Relaxed structures: CdPSe3 on WTeSe

In the stack, the two sheets are strained by up to about 3% to share a cell.

The stack (Cd8P8Se37Te13W13), relaxed in r2SCAN+rVV10:
79
Lattice="12.6947 0 0 -6.3473 10.9939 0 0 0 24.5521" pbc="T T F"
Te 5.372 0.285 7.035
Te 8.791 1.128 7.039
Te -0.489 1.973 7.041
Te 2.93 2.819 7.039
Te 6.348 3.666 7.039
Te 9.763 4.509 7.038
Te 0.487 5.353 7.036
Te 3.907 6.2 7.038
Te 7.322 7.048 7.038
Te -1.955 7.894 7.034
Te 1.467 8.738 7.035
Te 4.884 9.585 7.04
Te -4.396 10.433 7.038
W -0.487 9.304 8.848
W 0 0.001 8.861
W 3.421 0.848 8.855
W 6.84 1.694 8.855
W 10.253 2.538 8.859
W 0.976 3.379 8.858
W 4.396 4.227 8.857
W 7.81 5.076 8.857
W -1.469 5.919 8.851
W 1.953 6.761 8.852
W 5.369 7.61 8.858
W -3.91 8.46 8.853
W 2.932 10.148 8.856
Se 5.38 0.285 10.431
Se 8.79 1.127 10.44
Se -0.49 1.973 10.444
Se 2.934 2.819 10.441
Se 6.35 3.666 10.44
Se 9.76 4.514 10.439
Se 0.481 5.354 10.43
Se 3.904 6.196 10.44
Se 7.321 7.05 10.44
Se -1.955 7.899 10.423
Se 1.465 8.732 10.426
Se 4.883 9.581 10.441
Se -4.39 10.436 10.437
Se 4.48 0.148 13.966
Se 10.836 0.157 13.961
Se 1.379 2.057 13.963
Se 7.723 2.06 13.957
Se -1.757 3.8 13.955
Se 4.583 3.798 13.958
Se 7.662 5.644 13.958
Se 1.325 5.65 13.977
Se -1.793 7.55 13.986
Se 4.551 7.56 13.959
Se -4.939 9.285 13.967
Se 1.41 9.303 13.98
P 0.312 3.834 14.637
P 6.656 3.834 14.635
P -2.868 9.33 14.644
P 3.487 9.336 14.639
Cd 0.311 0.171 15.721
Cd 6.66 0.173 15.723
Cd -2.864 5.666 15.722
Cd 3.487 5.667 15.721
Cd 3.481 2.003 15.832
Cd 9.829 2 15.83
Cd 0.309 7.498 15.839
Cd 6.657 7.497 15.832
P 0.312 3.833 16.921
P 6.656 3.834 16.919
P -2.865 9.33 16.925
P 3.486 9.332 16.922
Se 2.415 0.113 17.59
Se 8.764 0.114 17.592
Se -0.696 2.022 17.588
Se 5.652 2.021 17.589
Se 2.383 3.87 17.593
Se 8.729 3.87 17.588
Se -0.758 5.607 17.591
Se 5.589 5.61 17.588
Se -3.87 7.517 17.593
Se 2.48 7.52 17.589
Se -0.794 9.37 17.592
Se 5.557 9.368 17.591
